Relaxed surfaces of Y5Pd2Te2 (Cmcm)

Miller indices refer to the conventional cell with roughly a = 4.0 Å, b = 15.5 Å, c = 15.3 Å. A slab's termination, or an adsorbate's site, needn't be the most stable one. Unless it was free, the lattice is the bulk crystal's, which may come from another functional.

A (001) slab (4 Pd, 4 Te and 10 Y atoms, net moment 2.2 μB), relaxed in r2SCAN:
18
Lattice="4.1058 0 0 2.0529 7.6824 0 0 0 29.0933" pbc="T T F"
Te 2.053 6.032 7.733
Y 2.053 0.457 8.977
Y 4.106 3.918 8.964
Pd 4.106 1.265 10.762
Pd 2.053 3.075 10.75
Y 2.053 6.029 10.875
Y 2.053 0.584 12.749
Y 4.106 3.793 12.702
Te 2.053 5.917 14.003
Te 4.106 1.765 15.091
Y 4.106 7.099 16.344
Y 2.053 3.89 16.392
Y 4.106 1.653 18.218
Pd 4.106 4.608 18.343
Pd 2.053 6.418 18.332
Y 2.053 3.764 20.13
Y 4.106 7.225 20.116
Te 4.106 1.65 21.36

A (010) slab (8 Pd, 8 Te and 20 Y atoms, net moment 3.1 μB), relaxed in r2SCAN:
36
Lattice="4.1058 0 0 0 14.9709 0 0 0 29.4832" pbc="T T F"
Y 0 1.844 7.96
Y 0 5.641 7.96
Pd 2.053 3.743 8.262
Te 2.053 8.061 8.719
Te 2.053 14.395 8.719
Y 2.053 11.228 8.757
Pd 0 3.743 10.158
Y 2.053 1.825 10.906
Y 2.053 5.66 10.906
Y 0 9.29 10.917
Y 0 13.167 10.917
Pd 2.053 11.228 11.545
Te 0 0.581 12.999
Te 0 6.904 12.999
Y 0 3.743 13.162
Pd 0 11.228 13.411
Y 2.053 9.302 14.095
Y 2.053 13.154 14.095
Y 2.053 1.817 15.388
Y 2.053 5.669 15.388
Pd 0 3.743 16.072
Y 0 11.228 16.321
Te 0 8.067 16.484
Te 0 14.39 16.484
Pd 2.053 3.743 17.938
Y 0 1.804 18.567
Y 0 5.681 18.567
Y 2.053 9.311 18.577
Y 2.053 13.145 18.577
Pd 0 11.228 19.325
Y 2.053 3.743 20.726
Te 2.053 0.576 20.764
Te 2.053 6.91 20.764
Pd 2.053 11.228 21.221
Y 0 9.329 21.523
Y 0 13.127 21.523

A (130) slab (16 Pd, 16 Te and 40 Y atoms, net moment 2.3 μB), relaxed in r2SCAN:
72
Lattice="9.8462 0 0 0 14.9709 0 0 0 29.6635" pbc="T T F"
Pd 1.096 3.743 7.844
Pd 8.264 3.743 8.291
Te 3.4 0.533 9.44
Y 3.328 3.743 9.428
Te 3.4 6.952 9.44
Y 6.479 1.952 9.528
Y 6.479 5.533 9.528
Y 0.338 1.921 9.808
Y 0.338 5.564 9.808
Te 8.138 8.172 10.017
Te 8.138 14.284 10.017
Y 8.172 11.228 10.453
Y 1.452 9.303 10.562
Y 1.452 13.153 10.562
Y 5.124 9.254 10.768
Y 5.124 13.202 10.768
Pd 8.371 3.743 11.028
Pd 5.572 3.743 11.43
Pd 3.296 11.228 11.68
Pd 0.508 11.228 12.308
Y 3.782 1.844 12.447
Y 3.782 5.641 12.447
Te 0.84 0.556 12.788
Y 0.792 3.743 12.754
Te 0.84 6.929 12.788
Y 7.584 1.908 13.078
Y 7.584 5.577 13.078
Y 8.568 9.351 13.395
Y 8.568 13.105 13.395
Y 5.588 11.228 13.545
Te 5.527 8.045 13.607
Te 5.527 14.411 13.607
Y 2.548 9.377 13.926
Y 2.548 13.079 13.926
Pd 5.818 3.743 14.237
Pd 3.131 3.743 14.539
Pd 0.726 11.228 15.125
Pd 7.885 11.228 15.427
Y 1.309 1.892 15.737
Y 1.309 5.594 15.737
Te 8.177 0.56 16.056
Y 8.116 3.743 16.118
Te 8.177 6.926 16.056
Y 5.136 1.866 16.268
Y 5.136 5.62 16.268
Y 6.119 9.394 16.585
Y 6.119 13.063 16.585
Te 3.017 8.042 16.876
Y 3.066 11.228 16.909
Te 3.017 14.415 16.876
Y 0.076 9.33 17.216
Y 0.076 13.127 17.216
Pd 3.349 3.743 17.356
Pd 0.562 3.743 17.983
Pd 8.132 11.228 18.233
Pd 5.333 11.228 18.635
Y 8.58 1.769 18.896
Y 8.58 5.717 18.896
Y 2.406 1.818 19.102
Y 2.406 5.668 19.102
Y 5.532 3.743 19.211
Te 5.566 0.686 19.647
Te 5.566 6.799 19.647
Y 3.52 9.406 19.855
Y 3.52 13.05 19.855
Y 7.225 9.438 20.135
Y 7.225 13.019 20.135
Te 0.458 8.019 20.223
Y 0.53 11.228 20.236
Te 0.458 14.437 20.223
Pd 5.44 11.228 21.373
Pd 2.762 11.228 21.82

A (114) slab (16 Pd, 16 Te and 40 Y atoms, net moment 9.1 μB), relaxed in r2SCAN:
72
Lattice="7.9519 0 0 -3.7121 21.8144 0 0 0 25.1051" pbc="T T F"
Pd 2.496 5.872 7.737
Te 6.161 10.215 7.662
Y 2.443 2.925 7.897
Y 5.337 5.105 8.13
Y 3.807 8.325 8.181
Pd -0.097 16.179 8.307
Y -0.265 13.112 8.401
Te 3.931 20.403 8.37
Te 4.078 0.136 8.523
Pd 0.112 4.629 8.615
Y 6.897 1.781 8.716
Y 0.038 7.563 8.677
Y 2.667 15.437 8.706
Y 1.178 18.755 8.658
Te 1.714 10.364 9.143
Pd -2.483 14.909 9.187
Y -2.58 17.783 9.222
Y 4.34 12.161 9.272
Pd 1.307 2.798 10.359
Y 2.563 5.468 10.47
Y -2.17 21.722 10.509
Te 5.255 7.234 10.571
Y 4.193 2.259 10.893
Y -1.087 10.175 10.994
Pd -1.215 13.103 10.954
Y -0.078 15.769 11.019
Te 2.8 17.546 11.109
Y 2.168 20.87 11.238
Y 6.955 4.57 11.303
Te -0.649 19.023 11.334
Y 1.574 12.563 11.423
Pd 6.978 1.699 11.462
Y 3.248 9.365 11.848
Te 0.666 7.48 11.922
Y 4.339 14.858 11.859
Pd 4.45 11.986 12.034
Pd -3.39 21.722 13.071
Te 4.106 4.413 13.183
Y 4.673 18.85 13.246
Y 1.524 2.528 13.257
Pd 5.746 10.195 13.643
Y -0.514 21.144 13.682
Y 5.769 7.324 13.802
Te 1.709 14.685 13.771
Y -1.108 12.838 13.867
Te -1.74 16.161 13.996
Y 5.859 1.718 14.111
Y 1.138 17.938 14.086
Y 0.579 9.634 14.213
Pd 2.275 20.605 14.152
Te -0.483 4.659 14.534
Y 2.209 6.426 14.635
Y 3.229 11.985 14.596
Pd 3.465 9.095 14.746
Y -3.28 21.547 15.834
Y 3.64 15.925 15.883
Pd 3.542 18.799 15.918
Te 3.058 1.53 15.962
Y 4.734 4.33 16.428
Y 5.827 10.113 16.389
Y -0.118 14.953 16.447
Y -1.607 18.271 16.399
Pd 4.66 7.265 16.49
Te 0.694 11.757 16.582
Te 5.081 13.305 16.735
Y 1.325 20.595 16.704
Pd 1.157 17.529 16.798
Y 0.965 3.568 16.924
Y -0.565 6.788 16.975
Y 2.329 8.968 17.208
Te 6.563 1.679 17.443
Pd 2.276 6.021 17.368

A (061) slab (20 Pd, 20 Te and 50 Y atoms, net moment 6.6 μB), relaxed in r2SCAN:
90
Lattice="4.1058 0 0 2.0529 45.5649 0 0 0 31.1917" pbc="T T F"
Y 2.053 37.756 7.96
Te 4.106 40.173 8.403
Y 2.053 34.003 8.604
Pd 4.106 35.916 8.582
Te 4.106 31.778 9.753
Y 2.053 45.56 9.921
Y 2.053 41.848 10.141
Y 4.106 28.68 10.341
Pd 2.053 36.256 10.445
Y 2.053 23.072 10.472
Pd 4.106 43.886 10.674
Te 4.106 25.573 10.82
Y 4.106 38.219 10.9
Y 4.106 5.951 11.017
Y 2.053 19.331 11.097
Pd 4.106 21.245 11.076
Te 4.106 2.893 11.208
Y 4.106 34.5 11.528
Y 2.053 30.965 12.126
Te 4.106 17.078 12.301
Pd 2.053 44.281 12.496
Te 2.053 39.9 12.668
Y 2.053 0.736 12.833
Y 2.053 27.141 12.8
Y 4.106 13.956 12.865
Pd 2.053 21.57 12.947
Y 2.053 8.358 12.982
Pd 4.106 29.158 13.085
Te 4.106 10.81 13.33
Y 4.106 42.449 13.325
Y 2.053 4.43 13.428
Y 4.106 23.595 13.374
Y 2.053 36.802 13.432
Pd 4.106 6.501 13.708
Te 2.053 33.665 13.795
Y 4.106 19.825 14.003
Y 2.053 16.208 14.662
Te 4.106 2.315 14.923
Pd 2.053 29.473 14.914
Y 2.053 12.329 15.246
Y 4.106 31.498 15.245
Te 2.053 25.154 15.263
Y 4.106 39.11 15.259
Y 2.053 44.723 15.296
Pd 2.053 6.831 15.567
Pd 4.106 14.402 15.625
Y 4.106 8.903 15.945
Y 2.053 22.075 15.896
Y 4.106 27.688 15.933
Y 4.106 35.3 15.947
Te 2.053 41.644 15.928
Te 2.053 18.917 16.269
Pd 2.053 37.325 16.278
Y 4.106 5.025 16.53
Y 2.053 1.408 17.188
Te 2.053 33.132 17.397
Pd 2.053 14.732 17.484
Y 4.106 16.803 17.764
Y 2.053 29.996 17.76
Y 4.106 43.203 17.818
Te 2.053 10.422 17.862
Y 4.106 24.349 17.867
Pd 4.106 37.639 18.106
Y 4.106 12.875 18.209
Pd 2.053 45.228 18.244
Y 2.053 7.277 18.327
Y 4.106 20.497 18.358
Y 2.053 39.657 18.391
Te 2.053 26.897 18.524
Pd 2.053 22.517 18.695
Te 2.053 4.155 18.89
Y 2.053 35.833 19.065
Y 4.106 32.298 19.663
Te 2.053 18.34 19.983
Y 4.106 1.902 20.095
Pd 4.106 45.552 20.115
Y 2.053 15.281 20.175
Y 4.106 28.579 20.292
Te 4.106 41.225 20.372
Pd 4.106 22.912 20.517
Pd 2.053 30.542 20.747
Y 2.053 43.726 20.72
Y 4.106 38.118 20.851
Y 2.053 24.95 21.05
Y 2.053 21.238 21.271
Te 4.106 35.02 21.439
Pd 4.106 30.882 22.609
Y 2.053 32.795 22.588
Te 4.106 26.624 22.788
Y 2.053 29.042 23.231

A (021) slab (8 Pd, 8 Te and 20 Y atoms, net moment 1.9 μB), relaxed in r2SCAN:
36
Lattice="4.1058 0 0 2.0529 16.8269 0 0 0 28.5103" pbc="T T F"
Y 2.053 13.027 7.766
Y 2.053 7.089 8.606
Te 4.106 1.587 8.683
Y 4.106 15.988 8.919
Te 2.053 10.215 8.99
Y 2.053 3.64 9.926
Pd 4.106 5.753 9.854
Pd 2.053 14.383 10.126
Y 4.106 12.377 10.561
Y 4.106 8.659 11.2
Pd 2.053 6.653 11.487
Y 4.106 0.458 11.632
Pd 4.106 15.226 11.774
Te 2.053 10.809 12.71
Y 4.106 5.159 12.813
Te 2.053 2.547 12.922
Y 2.053 13.891 13.312
Y 2.053 7.931 14.039
Y 4.106 16.62 14.471
Y 4.106 10.661 15.198
Te 2.053 5.177 15.588
Y 4.106 2.566 15.698
Te 4.106 13.743 15.8
Pd 2.053 9.326 16.736
Y 4.106 7.267 16.879
Pd 2.053 1.072 17.023
Y 2.053 15.893 17.311
Y 2.053 12.175 17.949
Pd 4.106 10.169 18.384
Y 2.053 4.085 18.584
Pd 4.106 1.972 18.656
Te 4.106 14.337 19.52
Y 2.053 8.563 19.591
Te 4.106 6.137 19.827
Y 2.053 0.636 19.904
Y 4.106 11.525 20.744

A (031) slab (20 Pd, 20 Te and 50 Y atoms, net moment 4.9 μB), relaxed in r2SCAN:
90
Lattice="4.1058 0 0 0 47.468 0 0 0 29.9665" pbc="T T F"
Y 0 41.39 8.133
Te 2.053 43.818 8.167
Y 0 7.804 8.635
Y 0 1.803 8.764
Pd 2.053 39.668 9.03
Y 0 37.791 9.344
Te 0 4.863 9.489
Y 0 45.672 9.673
Pd 2.053 0.315 9.838
Y 2.053 10.605 10.177
Te 0 13.052 10.256
Te 2.053 35.784 10.83
Pd 0 40.279 10.822
Y 2.053 18.611 10.926
Y 2.053 42.289 10.966
Y 2.053 24.698 11.079
Pd 0 8.846 11.151
Y 2.053 6.802 11.33
Pd 0 1.007 11.543
Y 2.053 3.053 11.486
Te 2.053 21.699 11.693
Y 2.053 14.943 11.765
Y 2.053 32.829 11.828
Pd 0 17.057 11.949
Y 2.053 38.728 12.167
Te 0 44.205 12.489
Y 0 27.358 12.692
Te 2.053 29.821 12.701
Y 2.053 46.794 12.688
Pd 2.053 9.465 12.9
Y 0 11.525 13.025
Te 0 4.963 13.262
Y 0 35.323 13.3
Pd 2.053 17.737 13.64
Y 0 19.843 13.597
Y 0 23.543 13.697
Pd 2.053 25.628 13.667
Y 0 41.282 13.7
Y 0 1.942 14.211
Y 0 7.937 14.257
Y 0 31.58 14.414
Pd 2.053 33.671 14.508
Te 0 38.223 14.53
Te 2.053 13.421 14.568
Y 0 15.992 14.771
Y 2.053 43.909 15.196
Te 2.053 21.678 15.437
Te 0 46.481 15.399
Pd 0 26.231 15.459
Y 2.053 28.321 15.552
Y 2.053 4.496 15.709
Y 2.053 10.491 15.756
Y 2.053 18.619 16.267
Pd 0 34.273 16.299
Y 2.053 36.359 16.269
Pd 0 42.164 16.326
Y 2.053 40.059 16.37
Te 2.053 7.47 16.704
Y 2.053 24.578 16.666
Y 2.053 0.908 16.941
Pd 0 2.968 17.066
Y 0 13.107 17.278
Te 0 30.081 17.266
Y 2.053 32.543 17.275
Te 2.053 15.697 17.477
Y 0 21.173 17.8
Pd 2.053 42.845 18.017
Y 0 27.072 18.138
Y 0 44.959 18.201
Te 0 38.203 18.274
Pd 2.053 11.427 18.424
Y 0 9.38 18.48
Y 0 5.631 18.636
Pd 2.053 3.587 18.816
Y 0 35.204 18.887
Y 0 17.613 19
Y 0 41.29 19.041
Pd 2.053 19.622 19.145
Te 0 24.117 19.137
Te 2.053 46.85 19.711
Y 0 1.828 19.79
Pd 0 12.118 20.128
Y 2.053 14.229 20.293
Te 2.053 7.571 20.477
Y 2.053 22.11 20.622
Pd 0 20.234 20.936
Y 2.053 10.631 21.202
Y 2.053 4.629 21.331
Te 0 16.083 21.799
Y 2.053 18.512 21.834

A (041) slab (12 Pd, 12 Te and 30 Y atoms, net moment 4 μB), relaxed in r2SCAN:
54
Lattice="4.1058 0 0 2.0529 30.9116 0 0 0 28.1352" pbc="T T F"
Y 2.053 23.966 8.006
Te 4.106 26.402 8.233
Pd 4.106 22.176 8.772
Y 2.053 20.275 8.963
Y 4.106 0.984 9.27
Y 4.106 7.04 9.841
Y 2.053 28.178 9.865
Te 4.106 4.006 10.25
Pd 4.106 30.274 10.181
Te 4.106 18.152 10.303
Pd 2.053 22.654 10.6
Y 4.106 24.652 10.889
Y 4.106 15.123 11.111
Y 2.053 9.589 11.619
Te 4.106 12.049 11.783
Y 4.106 20.998 11.833
Pd 2.053 30.828 11.918
Y 2.053 2.015 12.022
Y 2.053 5.703 12.372
Pd 4.106 7.793 12.481
Te 2.053 26.453 12.541
Y 2.053 17.518 12.734
Y 4.106 29.013 12.932
Y 2.053 23.436 13.533
Y 2.053 13.692 13.605
Pd 4.106 15.778 13.831
Te 4.106 3.721 13.981
Te 2.053 20.327 14.154
Pd 2.053 8.269 14.304
Y 4.106 10.356 14.53
Y 4.106 0.611 14.602
Y 4.106 25.946 15.204
Y 4.106 6.53 15.402
Te 2.053 28.506 15.595
Pd 2.053 16.255 15.654
Y 4.106 18.344 15.763
Y 4.106 22.032 16.114
Pd 2.053 24.131 16.217
Y 2.053 3.049 16.302
Te 2.053 11.999 16.352
Y 4.106 14.458 16.516
Y 2.053 8.924 17.024
Y 4.106 30.307 17.246
Pd 4.106 1.394 17.535
Te 2.053 5.896 17.833
Te 2.053 20.041 17.885
Pd 4.106 24.685 17.954
Y 2.053 17.008 18.294
Y 2.053 26.781 18.27
Y 2.053 23.064 18.865
Y 4.106 3.773 19.172
Pd 2.053 1.871 19.363
Te 4.106 28.557 19.902
Y 4.106 0.081 20.129

A (041) slab (12 Pd, 12 Te and 30 Y atoms, net moment 3.8 μB), relaxed in r2SCAN:
54
Lattice="4.1058 0 0 2.0529 30.9116 0 0 0 28.8228" pbc="T T F"
Y 2.053 27.437 7.741
Y 4.106 21.952 8.397
Te 2.053 24.441 8.513
Pd 2.053 20.219 9.189
Y 4.106 18.331 9.387
Y 4.106 29.988 9.462
Y 4.106 26.183 10.325
Pd 2.053 28.312 10.338
Te 2.053 1.984 10.485
Te 2.053 16.234 10.782
Pd 4.106 20.705 11.034
Y 2.053 22.745 11.259
Y 2.053 13.174 11.418
Y 4.106 7.572 12.027
Te 2.053 10.073 12.13
Pd 4.106 28.856 12.133
Y 4.106 3.876 12.205
Y 4.106 0.126 12.312
Y 2.053 19.098 12.267
Pd 2.053 5.828 12.804
Te 4.106 24.496 12.953
Y 4.106 15.511 13.216
Y 2.053 27.119 13.274
Y 4.106 11.78 13.878
Y 4.106 21.499 13.958
Te 2.053 1.887 14.214
Pd 2.053 13.809 14.168
Te 4.106 18.342 14.609
Pd 4.106 6.42 14.655
Y 2.053 8.449 14.945
Y 4.106 29.642 14.864
Y 2.053 24.022 15.548
Y 2.053 4.718 15.607
Te 4.106 26.645 15.87
Pd 4.106 14.401 16.018
Y 2.053 20.103 16.511
Y 4.106 1.131 16.556
Y 2.053 16.353 16.618
Te 4.106 10.156 16.693
Pd 4.106 22.284 16.689
Y 2.053 12.657 16.796
Y 4.106 7.055 17.405
Y 2.053 28.396 17.563
Pd 4.106 30.436 17.788
Te 4.106 3.995 18.041
Te 4.106 18.245 18.338
Pd 2.053 22.828 18.485
Y 4.106 24.958 18.498
Y 2.053 1.898 19.436
Y 4.106 21.152 19.361
Pd 4.106 0.01 19.634
Te 2.053 26.7 20.31
Y 4.106 29.189 20.426
Y 2.053 23.703 21.082

A (041) slab (20 Pd, 20 Te and 50 Y atoms, net moment 7.4 μB), relaxed in r2SCAN:
90
Lattice="4.1058 0 0 2.0529 30.9116 0 0 0 36.2641" pbc="T T F"
Y 2.053 27.498 7.695
Y 4.106 21.99 8.355
Te 2.053 24.492 8.49
Pd 2.053 20.251 9.136
Y 4.106 18.349 9.303
Y 4.106 29.951 9.498
Y 4.106 26.256 10.287
Pd 2.053 28.3 10.37
Te 2.053 1.908 10.632
Te 2.053 16.226 10.618
Pd 4.106 20.741 10.976
Y 2.053 22.776 11.216
Y 2.053 13.181 11.382
Y 4.106 7.597 11.936
Te 2.053 10.117 12.118
Y 2.053 19.08 12.17
Y 4.106 3.84 12.273
Pd 4.106 28.873 12.253
Y 4.106 0.041 12.483
Pd 2.053 5.823 12.688
Te 4.106 24.556 12.917
Y 4.106 15.561 13.046
Y 2.053 27.218 13.353
Y 4.106 11.869 13.936
Y 4.106 21.51 13.856
Pd 2.053 13.87 14.121
Te 2.053 1.815 14.379
Pd 4.106 6.321 14.497
Te 4.106 18.388 14.522
Y 2.053 8.365 14.832
Y 4.106 29.632 15.104
Y 2.053 23.974 15.469
Y 2.053 4.689 15.585
Pd 4.106 14.357 15.968
Te 4.106 26.598 15.962
Y 2.053 16.351 16.179
Y 2.053 20.169 16.469
Te 4.106 10.1 16.557
Pd 4.106 22.232 16.595
Y 4.106 1.124 16.777
Y 2.053 12.697 17.078
Y 4.106 7.066 17.43
Y 2.053 28.303 17.761
Pd 4.106 30.359 17.946
Te 4.106 3.994 18.028
Te 4.106 18.144 18.236
Pd 2.053 22.691 18.318
Y 4.106 24.747 18.503
Y 4.106 15.072 18.834
Y 2.053 9.441 19.186
Y 4.106 21.014 19.487
Te 4.106 12.038 19.707
Pd 2.053 30.817 19.669
Y 2.053 1.97 19.795
Y 2.053 5.787 20.085
Pd 4.106 7.782 20.296
Te 2.053 26.451 20.302
Y 2.053 17.449 20.679
Y 4.106 29.076 20.795
Y 2.053 23.418 21.161
Y 2.053 13.773 21.433
Te 4.106 3.751 21.742
Pd 4.106 15.817 21.767
Te 2.053 20.323 21.885
Pd 2.053 8.268 22.143
Y 4.106 10.27 22.328
Y 4.106 0.628 22.409
Y 4.106 25.832 22.911
Y 4.106 6.577 23.218
Te 2.053 28.493 23.347
Pd 2.053 16.315 23.576
Y 4.106 22.097 23.781
Y 4.106 18.298 23.991
Pd 2.053 24.176 24.011
Y 2.053 3.058 24.094
Te 2.053 12.022 24.146
Y 4.106 14.542 24.328
Y 2.053 8.957 24.882
Y 4.106 30.274 25.048
Pd 4.106 1.397 25.288
Te 2.053 5.912 25.646
Te 2.053 20.231 25.632
Pd 4.106 24.75 25.894
Y 2.053 26.793 25.977
Y 2.053 23.099 26.766
Y 4.106 3.789 26.961
Pd 2.053 1.887 27.128
Te 4.106 28.558 27.774
Y 4.106 0.148 27.909
Y 4.106 25.552 28.569

A (043) slab (16 Pd, 16 Te and 40 Y atoms, net moment 3.4 μB), relaxed in r2SCAN:
72
Lattice="4.1058 0 0 2.0529 37.7846 0 0 0 31.1996" pbc="T T F"
Y 4.106 5.371 7.993
Te 2.053 0.115 8.991
Y 4.106 32.487 9.089
Pd 2.053 4.365 9.449
Y 2.053 35.588 9.696
Y 4.106 2.313 9.881
Y 2.053 7.536 10.325
Pd 4.106 5.621 10.848
Te 4.106 29.944 10.792
Y 4.106 26.795 10.959
Te 4.106 9.834 11.139
Pd 4.106 34.244 11.178
Y 2.053 32.357 11.956
Y 2.053 16.009 12.133
Te 2.053 21.386 12.13
Y 4.106 37.388 12.116
Pd 2.053 25.721 12.432
Y 2.053 4.433 12.48
Pd 2.053 35.39 12.642
Y 4.106 19.036 12.806
Y 4.106 23.658 12.881
Te 4.106 1.894 13.028
Y 4.106 7.392 13.144
Y 2.053 28.823 13.24
Y 2.053 10.337 13.505
Te 2.053 13.478 13.792
Pd 4.106 26.914 13.879
Pd 2.053 17.721 14.291
Te 4.106 31.221 14.342
Y 4.106 34.361 14.381
Y 2.053 37.256 15.032
Y 4.106 15.832 15.082
Te 4.106 4.976 15.179
Y 2.053 20.788 15.231
Pd 4.106 9.33 15.392
Y 2.053 25.704 15.438
Y 2.053 2.411 15.761
Pd 4.106 18.786 15.808
Y 2.053 7.328 15.969
Te 4.106 23.14 16.021
Y 4.106 12.283 16.118
Y 4.106 28.645 16.167
Y 2.053 31.54 16.818
Pd 2.053 10.395 16.909
Te 2.053 34.679 16.858
Pd 4.106 1.201 17.32
Te 2.053 14.637 17.407
Y 2.053 17.778 17.694
Y 4.106 37.077 17.959
Y 4.106 20.723 18.056
Te 4.106 26.222 18.172
Y 4.106 4.457 18.319
Y 4.106 9.08 18.394
Pd 4.106 30.51 18.558
Y 2.053 23.683 18.719
Pd 2.053 2.395 18.767
Te 2.053 6.73 19.07
Y 2.053 12.106 19.066
Y 2.053 28.512 19.084
Y 4.106 33.543 19.243
Pd 2.053 31.657 20.021
Te 4.106 18.282 20.061
Y 4.106 1.32 20.24
Pd 4.106 22.495 20.351
Te 2.053 35.956 20.407
Y 2.053 20.579 20.875
Y 4.106 25.803 21.319
Y 4.106 30.313 21.504
Pd 2.053 23.751 21.751
Y 2.053 33.414 22.111
Te 2.053 28.001 22.209
Y 4.106 22.745 23.207

A (031) slab (20 Pd, 20 Te and 50 Y atoms, net moment 6.2 μB), relaxed in r2SCAN with the first 58 atoms held:
90
Lattice="4.1058 0 0 0 47.468 0 0 0 31.5379" pbc="T T F"
Y 0 4.397 12.105
Pd 2.053 6.429 12.095
Y 0 0.576 12.164
Pd 2.053 46.013 12.174
Y 0 30.3 12.496
Te 0 19.126 12.703
Y 0 36.252 12.676
Y 0 12.571 12.831
Pd 2.053 14.607 12.875
Te 2.053 41.746 13.084
Y 2.053 24.693 13.282
Y 0 44.4 13.41
Te 0 27.347 13.608
Pd 0 7.018 13.817
Y 2.053 9.054 13.861
Te 2.053 2.499 13.989
Y 2.053 32.841 14.016
Y 2.053 38.793 14.196
Y 2.053 21.048 14.528
Pd 0 23.08 14.518
Pd 0 15.196 14.597
Y 2.053 17.228 14.587
Y 2.053 46.952 14.919
Y 2.053 5.436 15.099
Te 2.053 35.778 15.126
Y 2.053 29.223 15.254
Pd 0 31.259 15.298
Te 0 10.929 15.507
Y 0 41.345 15.705
Y 2.053 13.584 15.833
Te 2.053 43.999 16.031
Pd 2.053 23.669 16.24
Y 0 25.705 16.284
Y 0 2.024 16.439
Te 0 19.151 16.412
Y 0 7.977 16.619
Pd 2.053 39.732 16.941
Pd 2.053 31.848 17.02
Y 0 33.88 17.01
Y 0 37.7 16.951
Y 0 16.135 17.342
Te 0 4.961 17.548
Y 0 22.087 17.522
Pd 2.053 0.442 17.721
Y 0 45.874 17.677
Te 2.053 27.581 17.93
Y 2.053 10.528 18.127
Y 0 30.235 18.256
Te 0 13.182 18.454
Pd 0 40.321 18.663
Y 2.053 42.357 18.707
Te 2.053 35.802 18.835
Y 2.053 18.676 18.862
Y 2.053 24.628 19.042
Pd 0 1.031 19.443
Y 2.053 3.063 19.432
Y 2.053 6.884 19.374
Pd 0 8.916 19.364
Y 0 44.367 7.713
Y 2.053 38.886 8.712
Te 0 41.414 8.679
Y 2.053 46.96 9.323
Pd 0 37.176 9.598
Y 2.053 35.285 9.927
Y 2.053 13.644 10.216
Te 2.053 2.416 10.324
Pd 0 45.363 10.318
Y 2.053 43.296 10.375
Y 0 8.133 11.13
Te 2.053 10.667 11.103
Pd 2.053 37.82 11.385
Te 0 33.273 11.5
Y 0 39.889 11.487
Y 0 16.212 11.758
Y 2.053 38.716 19.78
Te 2.053 21.655 20.038
Y 2.053 15.039 20.05
Pd 0 17.108 20.152
Te 0 44.261 20.435
Y 2.053 46.795 20.408
Te 0 5.044 21.213
Pd 2.053 9.565 21.22
Y 0 11.632 21.163
Y 0 41.284 21.322
Y 0 19.643 21.611
Pd 2.053 17.752 21.94
Y 0 7.968 22.215
Y 0 16.042 22.826
Te 2.053 13.514 22.859
Y 2.053 10.562 23.825

A (011) slab (8 Pd, 8 Te and 20 Y atoms, net moment 1.5 μB), relaxed in r2SCAN:
36
Lattice="4.1058 0 0 0 21.4523 0 0 0 28.6466" pbc="T T F"
Y 0 6.818 8.011
Pd 2.053 6.035 9.598
Te 2.053 1.756 9.859
Y 2.053 9.314 10.009
Y 0 4.08 10.327
Te 0 11.705 10.485
Y 2.053 17.928 10.606
Pd 0 7.495 10.795
Y 0 20.996 10.865
Pd 2.053 19.927 12.516
Y 2.053 6.566 12.581
Te 2.053 15.677 12.616
Y 0 9.577 12.818
Y 2.053 12.534 12.761
Y 2.053 1.637 13.022
Te 0 4.095 13.486
Y 0 18.188 13.562
Pd 0 21.202 13.883
Pd 0 11.812 14.764
Y 0 14.826 15.084
Te 0 7.467 15.161
Y 2.053 9.925 15.625
Y 0 1.985 15.829
Y 2.053 20.48 15.886
Te 2.053 17.337 16.031
Y 2.053 4.996 16.066
Pd 2.053 13.087 16.131
Y 0 12.018 17.782
Pd 0 4.067 17.852
Y 2.053 15.086 18.041
Te 0 21.309 18.162
Y 0 7.482 18.32
Y 2.053 2.247 18.637
Te 2.053 9.806 18.788
Pd 2.053 5.526 19.048
Y 0 4.743 20.635
